Relaxed structures from a DFT study of interstitial B at the coherent twin boundary on (111) in Ir (Fm-3m)

They can include metastable forms and reference structures, such as a clean host or a free molecule. Learned potentials proposed many of the starting structures, and made any amorphous part.

A guest at one site (BIr192), relaxed in r2SCAN:
193
Lattice="8.1569 -4.7094 0 0 9.4187 0 0 0 35.5277" pbc="T T T"
Ir 4.078 -2.353 0.011
Ir 6.798 -2.355 0.011
Ir 0 0.001 0.01
Ir 2.719 0.002 0.01
Ir 5.438 0.001 0.01
Ir 1.36 2.355 0.01
Ir 4.077 2.355 0.01
Ir 6.797 2.355 0.011
Ir 0 4.71 0.011
Ir 2.719 4.71 0.01
Ir 5.437 4.71 0.011
Ir 1.359 7.065 0.011
Ir 5.438 -3.139 2.226
Ir 1.359 -0.784 2.225
Ir 4.078 -0.784 2.225
Ir 6.797 -0.784 2.228
Ir 0 1.571 2.225
Ir 2.719 1.57 2.229
Ir 5.438 1.571 2.225
Ir 1.359 3.925 2.225
Ir 4.078 3.925 2.225
Ir 6.797 3.925 2.228
Ir 0 6.28 2.226
Ir 2.719 6.28 2.228
Ir 6.797 -3.924 4.446
Ir 2.719 -1.569 4.445
Ir 5.437 -1.569 4.446
Ir 1.36 0.786 4.445
Ir 4.078 0.786 4.445
Ir 6.797 0.786 4.446
Ir 0 3.14 4.445
Ir 2.719 3.14 4.445
Ir 5.438 3.14 4.445
Ir 1.359 5.495 4.446
Ir 4.078 5.495 4.446
Ir 0 7.849 4.446
Ir 4.078 -2.354 6.65
Ir 6.797 -2.354 6.65
Ir 0 0.001 6.65
Ir 5.438 0.001 6.65
Ir 6.797 2.355 6.65
Ir 0 4.71 6.65
Ir 2.719 4.71 6.65
Ir 5.438 4.71 6.65
Ir 1.359 7.065 6.65
Ir 2.719 0 6.65
Ir 1.359 2.356 6.65
Ir 4.079 2.356 6.65
Ir 5.438 -3.139 8.874
Ir 1.359 -0.784 8.874
Ir 4.078 -0.784 8.874
Ir 6.797 -0.784 8.875
Ir 0 1.57 8.874
Ir 2.719 1.57 8.876
Ir 5.438 1.57 8.874
Ir 1.359 3.925 8.874
Ir 4.078 3.925 8.874
Ir 6.797 3.925 8.875
Ir 0 6.28 8.874
Ir 2.719 6.28 8.875
Ir 4.078 -2.354 11.099
Ir 6.797 -2.354 11.099
Ir 0 0.001 11.099
Ir 2.719 0.001 11.1
Ir 5.438 0.001 11.099
Ir 1.359 2.355 11.1
Ir 4.078 2.355 11.1
Ir 6.797 2.355 11.099
Ir 0 4.71 11.099
Ir 2.719 4.71 11.099
Ir 5.438 4.71 11.099
Ir 1.359 7.065 11.099
Ir 6.797 -3.924 13.304
Ir 2.719 -1.569 13.304
Ir 5.438 -1.569 13.304
Ir 1.359 0.785 13.305
Ir 4.079 0.785 13.305
Ir 6.797 0.785 13.304
Ir 0 3.14 13.304
Ir 2.719 3.141 13.305
Ir 5.437 3.14 13.304
Ir 1.359 5.495 13.304
Ir 4.078 5.495 13.304
Ir -0.001 7.849 13.304
Ir 5.438 -3.139 15.524
Ir 1.359 -0.784 15.522
Ir 4.078 -0.784 15.522
Ir 6.798 -0.785 15.523
Ir 0 1.57 15.522
Ir 2.719 1.57 15.524
Ir 5.437 1.57 15.522
Ir 1.36 3.925 15.522
Ir 4.078 3.925 15.522
Ir 6.797 3.925 15.523
Ir 0 6.28 15.524
Ir 2.719 6.28 15.523
Ir 8.156 -4.709 17.74
Ir 4.079 -2.352 17.737
Ir 6.799 -2.356 17.737
Ir 2.719 0.001 17.741
Ir 5.438 0 17.74
Ir 1.359 2.355 17.741
Ir 4.078 2.355 17.741
Ir 6.796 2.354 17.737
Ir 0.002 4.709 17.737
Ir 2.719 4.711 17.74
Ir 5.436 4.709 17.737
Ir 1.359 7.067 17.737
Ir 6.795 -3.923 19.957
Ir 5.438 -1.571 19.957
Ir 8.155 -1.568 19.953
Ir 1.355 0.783 19.954
Ir 4.082 0.783 19.954
Ir 6.799 0.786 19.957
Ir 2.719 3.145 19.954
Ir 5.44 3.141 19.953
Ir 1.358 5.496 19.957
Ir 4.08 5.496 19.957
Ir -0.001 7.847 19.957
Ir 2.719 7.847 19.953
Ir 5.438 -3.139 22.179
Ir 8.149 -3.147 22.17
Ir 4.089 -0.787 22.17
Ir 6.799 -0.785 22.178
Ir 2.719 1.57 22.153
Ir 5.446 1.562 22.17
Ir 1.362 3.936 22.17
Ir 4.075 3.936 22.17
Ir 6.795 3.924 22.178
Ir 0 6.28 22.179
Ir 2.719 6.282 22.178
Ir 1.348 8.632 22.17
Ir 2.719 -0.109 24.319
Ir 1.264 2.41 24.319
Ir 4.173 2.41 24.319
Ir 4.092 -2.362 24.402
Ir 6.783 -2.362 24.402
Ir 5.457 -0.011 24.395
Ir 6.811 2.347 24.402
Ir 0 4.726 24.402
Ir 2.719 4.733 24.395
Ir 5.437 4.726 24.402
Ir 8.137 4.699 24.395
Ir 1.345 7.057 24.402
B 2.719 1.57 25.479
Ir 6.795 -3.921 26.649
Ir 5.437 -1.572 26.649
Ir 6.799 0.788 26.649
Ir 1.356 5.496 26.649
Ir 4.082 5.496 26.649
Ir 0.001 7.846 26.649
Ir 8.139 -1.559 26.65
Ir 1.282 0.741 26.714
Ir 4.156 0.741 26.714
Ir 2.719 3.23 26.714
Ir 5.455 3.15 26.65
Ir 2.719 7.83 26.65
Ir 4.08 -2.353 28.889
Ir 6.797 -2.356 28.889
Ir 2.719 -0.005 28.901
Ir 5.456 -0.01 28.926
Ir 1.354 2.358 28.901
Ir 4.083 2.358 28.901
Ir 6.797 2.353 28.889
Ir 0.001 4.711 28.889
Ir 2.719 4.731 28.926
Ir 5.436 4.711 28.889
Ir 8.139 4.7 28.926
Ir 1.358 7.066 28.889
Ir 5.438 -3.139 31.1
Ir 8.156 -3.138 31.101
Ir 1.359 -0.785 31.101
Ir 4.078 -0.785 31.101
Ir 6.803 -0.788 31.11
Ir 2.719 1.57 31.1
Ir 5.439 1.571 31.101
Ir 1.358 3.926 31.101
Ir 4.079 3.926 31.101
Ir 6.791 3.922 31.11
Ir 0 6.28 31.1
Ir 2.719 6.287 31.11
Ir 6.796 -3.924 33.323
Ir 2.719 -1.569 33.322
Ir 5.438 -1.57 33.323
Ir 1.359 0.785 33.32
Ir 4.079 0.785 33.32
Ir 6.798 0.785 33.323
Ir 0 3.14 33.322
Ir 2.719 3.141 33.32
Ir 5.437 3.14 33.322
Ir 8.156 3.139 33.323
Ir 1.359 5.496 33.323
Ir 4.078 5.496 33.323

A guest at one site (BIr192), relaxed in r2SCAN:
193
Lattice="8.1569 -4.7094 0 0 9.4187 0 0 0 35.5277" pbc="T T T"
Ir 4.078 -2.354 0.004
Ir 6.797 -2.354 0.004
Ir 0 0 0.003
Ir 2.719 0 0.003
Ir 5.438 0.001 0.004
Ir 1.359 2.356 0.003
Ir 4.078 2.355 0.004
Ir 6.797 2.355 0.004
Ir 0 4.71 0.004
Ir 2.719 4.71 0.004
Ir 5.438 4.71 0.004
Ir 1.359 7.064 0.004
Ir 5.438 -3.139 2.221
Ir 1.359 -0.784 2.22
Ir 4.078 -0.784 2.221
Ir 6.797 -0.784 2.221
Ir 0 1.57 2.22
Ir 2.718 1.57 2.22
Ir 5.438 1.57 2.221
Ir 1.359 3.925 2.221
Ir 4.078 3.925 2.221
Ir 6.797 3.925 2.221
Ir 0 6.28 2.221
Ir 2.719 6.28 2.221
Ir 6.797 -3.924 4.44
Ir 2.719 -1.569 4.44
Ir 5.438 -1.569 4.44
Ir 1.359 0.785 4.44
Ir 4.078 0.785 4.44
Ir 6.797 0.785 4.44
Ir 0 3.14 4.44
Ir 2.719 3.14 4.44
Ir 5.438 3.14 4.44
Ir 1.359 5.495 4.44
Ir 4.078 5.495 4.44
Ir 0 7.849 4.44
Ir 4.078 -2.354 6.645
Ir 6.797 -2.354 6.645
Ir 0 0.001 6.645
Ir 2.719 0.001 6.645
Ir 5.438 0 6.645
Ir 1.359 2.355 6.645
Ir 4.078 2.355 6.645
Ir 6.797 2.355 6.645
Ir 0 4.71 6.645
Ir 2.719 4.71 6.645
Ir 5.438 4.71 6.645
Ir 1.359 7.064 6.645
Ir 5.438 -3.139 8.871
Ir 1.359 -0.785 8.871
Ir 4.078 -0.784 8.871
Ir 6.797 -0.784 8.871
Ir 0 1.57 8.871
Ir 2.719 1.57 8.871
Ir 5.438 1.57 8.871
Ir 1.359 3.925 8.871
Ir 4.078 3.925 8.871
Ir 6.797 3.925 8.871
Ir 0 6.28 8.871
Ir 2.719 6.28 8.871
Ir 4.079 -2.354 11.096
Ir 6.797 -2.354 11.096
Ir 0 0 11.097
Ir 2.719 0 11.097
Ir 5.438 0 11.096
Ir 1.359 2.355 11.097
Ir 4.078 2.355 11.096
Ir 6.797 2.355 11.096
Ir 0 4.71 11.096
Ir 2.719 4.71 11.096
Ir 5.438 4.71 11.096
Ir 1.359 7.065 11.096
Ir 6.797 -3.924 13.301
Ir 2.719 -1.569 13.301
Ir 5.438 -1.57 13.302
Ir 1.359 0.785 13.302
Ir 4.078 0.785 13.301
Ir 6.797 0.785 13.303
Ir 0 3.14 13.301
Ir 2.718 3.14 13.301
Ir 5.437 3.14 13.302
Ir 1.359 5.495 13.302
Ir 4.078 5.495 13.303
Ir 0 7.85 13.301
Ir 5.439 -3.14 15.52
Ir 1.359 -0.784 15.523
Ir 4.079 -0.785 15.523
Ir 6.799 -0.785 15.52
Ir 0 1.57 15.523
Ir 2.718 1.57 15.523
Ir 5.436 1.569 15.52
Ir 1.359 3.926 15.523
Ir 4.077 3.924 15.52
Ir 6.797 3.925 15.523
Ir 0 6.282 15.52
Ir 2.719 6.282 15.52
Ir 6.795 -2.353 17.737
Ir 2.722 -0.001 17.736
Ir 5.44 0.001 17.74
Ir 8.155 0.002 17.74
Ir 1.359 2.359 17.736
Ir 4.081 2.357 17.737
Ir 6.797 2.353 17.74
Ir 2.72 4.711 17.74
Ir 5.436 4.71 17.74
Ir 8.153 4.708 17.736
Ir 1.359 7.062 17.737
Ir 4.079 7.063 17.74
Ir 1.359 0.785 19.933
Ir 2.727 -1.572 19.952
Ir 5.437 -1.569 19.96
Ir 4.084 0.78 19.952
Ir 6.797 0.785 19.959
Ir 0.002 3.148 19.952
Ir 2.717 3.148 19.952
Ir 5.438 3.14 19.96
Ir 8.149 3.138 19.952
Ir 1.359 5.494 19.96
Ir 4.078 5.495 19.959
Ir 6.791 5.489 19.952
Ir 8.068 -3.088 22.118
Ir 2.808 1.622 22.118
Ir 1.359 8.532 22.118
Ir 4.098 -0.796 22.187
Ir 6.798 -0.771 22.197
Ir 5.449 1.563 22.197
Ir 8.145 1.564 22.197
Ir 1.359 3.947 22.187
Ir 4.078 3.938 22.197
Ir 6.778 3.914 22.187
Ir 2.73 6.274 22.197
Ir 5.427 6.273 22.197
B 1.359 0.785 23.312
Ir 6.779 -2.343 24.423
Ir 5.45 0.008 24.412
Ir 8.144 0.007 24.412
Ir 6.798 2.341 24.412
Ir 4.097 2.366 24.423
Ir 2.732 4.717 24.412
Ir 5.425 4.718 24.412
Ir 1.359 7.043 24.423
Ir 4.078 7.05 24.412
Ir 2.81 -0.052 24.496
Ir 1.359 2.461 24.496
Ir 8.065 4.657 24.496
Ir 6.79 -3.918 26.669
Ir 5.439 -1.57 26.655
Ir 8.149 -1.566 26.669
Ir 1.359 0.785 26.688
Ir 4.085 0.791 26.669
Ir 6.797 0.785 26.656
Ir 2.727 3.143 26.669
Ir 5.437 3.14 26.655
Ir 1.359 5.496 26.655
Ir 4.078 5.495 26.656
Ir 0.001 7.841 26.669
Ir 2.717 7.841 26.669
Ir 6.795 -2.353 28.891
Ir 2.721 -0.001 28.893
Ir 5.438 0.002 28.887
Ir 8.155 0 28.887
Ir 1.359 2.358 28.893
Ir 4.08 2.356 28.891
Ir 6.798 2.354 28.887
Ir 2.72 4.709 28.887
Ir 5.437 4.711 28.887
Ir 8.154 4.709 28.893
Ir 1.359 7.063 28.891
Ir 4.077 7.063 28.887
Ir 8.155 -3.138 31.095
Ir 4.079 -0.785 31.094
Ir 6.797 -0.783 31.096
Ir 2.72 1.571 31.095
Ir 5.44 1.57 31.096
Ir 8.155 1.569 31.096
Ir 1.359 3.926 31.094
Ir 4.079 3.927 31.096
Ir 6.796 3.924 31.094
Ir 2.72 6.278 31.096
Ir 5.436 6.279 31.096
Ir 1.359 8.633 31.095
Ir 6.798 -3.924 33.315
Ir 2.719 -1.568 33.315
Ir 5.438 -1.57 33.315
Ir 1.359 0.785 33.314
Ir 4.078 0.785 33.315
Ir 6.797 0.785 33.316
Ir 0 3.14 33.315
Ir 2.718 3.14 33.315
Ir 5.437 3.14 33.315
Ir 1.359 5.495 33.315
Ir 4.078 5.495 33.316
Ir 0 7.85 33.315

A guest at one site (BIr192), relaxed in r2SCAN:
193
Lattice="8.1569 -4.7094 0 0 9.4187 0 0 0 35.5277" pbc="T T T"
B 1.36 0.785 1.106
Ir 4.098 -0.796 2.229
Ir 6.799 -0.772 2.22
Ir 5.449 1.562 2.22
Ir 8.145 1.564 2.22
Ir 1.36 3.946 2.229
Ir 4.078 3.938 2.22
Ir 6.778 3.913 2.229
Ir 2.732 6.273 2.22
Ir 5.427 6.271 2.22
Ir 8.068 -3.088 2.3
Ir 2.809 1.621 2.3
Ir 1.36 8.53 2.3
Ir 2.728 -1.573 4.466
Ir 5.438 -1.57 4.458
Ir 1.36 0.785 4.486
Ir 4.085 0.778 4.466
Ir 6.798 0.785 4.458
Ir 0.003 3.148 4.466
Ir 2.717 3.148 4.466
Ir 5.438 3.139 4.458
Ir 8.148 3.137 4.466
Ir 1.36 5.494 4.458
Ir 4.079 5.494 4.458
Ir 6.791 5.487 4.466
Ir 6.796 -2.354 6.669
Ir 2.723 -0.002 6.67
Ir 5.44 0 6.666
Ir 8.156 0.001 6.666
Ir 1.36 2.358 6.67
Ir 4.081 2.356 6.669
Ir 6.797 2.352 6.666
Ir 2.721 4.71 6.666
Ir 5.436 4.71 6.666
Ir 8.154 4.707 6.67
Ir 1.36 7.061 6.669
Ir 4.079 7.062 6.666
Ir 1.36 -0.785 8.892
Ir 4.08 -0.786 8.892
Ir 6.8 -0.786 8.896
Ir 0.001 1.569 8.892
Ir 2.719 1.569 8.892
Ir 5.437 1.568 8.896
Ir 1.36 3.926 8.892
Ir 4.076 3.924 8.896
Ir 6.796 3.923 8.892
Ir -0.001 6.281 8.896
Ir 2.72 6.281 8.896
Ir 5.44 6.277 8.896
Ir 4.079 -2.355 11.119
Ir 6.798 -2.355 11.12
Ir 0 0 11.119
Ir 2.719 0 11.119
Ir 5.439 -0.001 11.119
Ir 1.36 2.354 11.119
Ir 4.078 2.354 11.12
Ir 6.797 2.354 11.119
Ir 0 4.71 11.119
Ir 2.719 4.71 11.119
Ir 5.438 4.709 11.119
Ir 1.36 7.065 11.12
Ir 6.798 -3.925 13.325
Ir 2.719 -1.57 13.325
Ir 5.438 -1.57 13.325
Ir 1.36 0.785 13.325
Ir 4.079 0.785 13.325
Ir 6.798 0.785 13.325
Ir 0 3.139 13.325
Ir 2.719 3.139 13.325
Ir 5.438 3.139 13.325
Ir 1.36 5.494 13.325
Ir 4.079 5.494 13.325
Ir 0 7.849 13.325
Ir 5.438 -3.14 15.544
Ir 1.36 -0.785 15.545
Ir 4.079 -0.785 15.544
Ir 6.798 -0.785 15.544
Ir 0 1.569 15.545
Ir 2.719 1.569 15.545
Ir 5.438 1.569 15.544
Ir 1.36 3.924 15.544
Ir 4.079 3.924 15.544
Ir 6.798 3.924 15.544
Ir 0 6.279 15.544
Ir 2.719 6.279 15.544
Ir 4.079 -2.355 17.761
Ir 6.798 -2.355 17.761
Ir 0 0 17.761
Ir 2.719 0 17.761
Ir 5.438 0 17.761
Ir 1.36 2.354 17.761
Ir 4.079 2.354 17.761
Ir 6.798 2.354 17.761
Ir 0 4.709 17.761
Ir 2.719 4.709 17.761
Ir 5.438 4.709 17.761
Ir 1.36 7.064 17.761
Ir 6.798 -3.925 19.978
Ir 2.719 -1.57 19.978
Ir 5.438 -1.57 19.978
Ir 1.36 0.785 19.978
Ir 4.079 0.785 19.978
Ir 6.798 0.785 19.977
Ir 0 3.139 19.978
Ir 2.719 3.139 19.978
Ir 5.438 3.139 19.978
Ir 1.36 5.494 19.978
Ir 4.079 5.494 19.977
Ir 0 7.849 19.978
Ir 5.438 -3.14 22.197
Ir 1.36 -0.785 22.197
Ir 4.079 -0.785 22.197
Ir 6.798 -0.785 22.197
Ir 0.001 1.569 22.197
Ir 2.719 1.569 22.197
Ir 5.438 1.569 22.197
Ir 1.36 3.924 22.197
Ir 4.079 3.924 22.197
Ir 6.798 3.924 22.197
Ir 0 6.279 22.197
Ir 2.719 6.279 22.197
Ir 4.079 -2.355 24.403
Ir 6.798 -2.355 24.403
Ir 0 0 24.403
Ir 2.719 0 24.403
Ir 5.438 0 24.403
Ir 1.36 2.354 24.403
Ir 4.079 2.354 24.403
Ir 6.798 2.354 24.403
Ir 0 4.709 24.403
Ir 2.72 4.709 24.403
Ir 5.438 4.709 24.403
Ir 1.36 7.064 24.403
Ir 6.798 -3.925 26.628
Ir 2.719 -1.57 26.628
Ir 5.437 -1.57 26.629
Ir 1.36 0.785 26.629
Ir 4.079 0.785 26.628
Ir 6.798 0.785 26.629
Ir 0 3.139 26.628
Ir 2.719 3.139 26.628
Ir 5.439 3.14 26.629
Ir 1.36 5.493 26.629
Ir 4.079 5.494 26.629
Ir 0 7.849 26.628
Ir 4.077 -2.355 28.853
Ir 6.797 -2.355 28.855
Ir 0.001 0 28.855
Ir 2.719 0 28.855
Ir 5.437 0.001 28.853
Ir 1.36 2.354 28.855
Ir 4.08 2.355 28.855
Ir 6.799 2.355 28.853
Ir 0 4.707 28.853
Ir 2.72 4.707 28.853
Ir 5.439 4.71 28.853
Ir 1.36 7.063 28.855
Ir 8.154 -3.138 31.058
Ir 4.081 -0.786 31.058
Ir 6.797 -0.783 31.061
Ir 2.722 1.571 31.058
Ir 5.44 1.569 31.061
Ir 8.156 1.568 31.061
Ir 1.36 3.926 31.058
Ir 4.079 3.926 31.061
Ir 6.796 3.923 31.058
Ir 2.721 6.278 31.061
Ir 5.436 6.278 31.061
Ir 1.36 8.63 31.058
Ir 6.791 -3.918 33.276
Ir 5.438 -1.57 33.284
Ir 8.148 -1.568 33.276
Ir 1.36 0.785 33.257
Ir 4.085 0.791 33.276
Ir 6.798 0.785 33.284
Ir 2.728 3.142 33.276
Ir 5.438 3.139 33.284
Ir 1.36 5.494 33.284
Ir 4.079 5.494 33.284
Ir 0.003 7.84 33.276
Ir 2.717 7.84 33.276
Ir 2.808 -0.052 35.439
Ir 1.36 2.457 35.439
Ir 8.068 4.658 35.439
Ir 6.779 -2.344 35.509
Ir 5.449 0.007 35.519
Ir 8.145 0.006 35.519
Ir 6.798 2.341 35.519
Ir 4.097 2.365 35.509
Ir 2.731 4.715 35.519
Ir 5.427 4.716 35.519
Ir 1.36 7.042 35.509
Ir 4.078 7.05 35.519
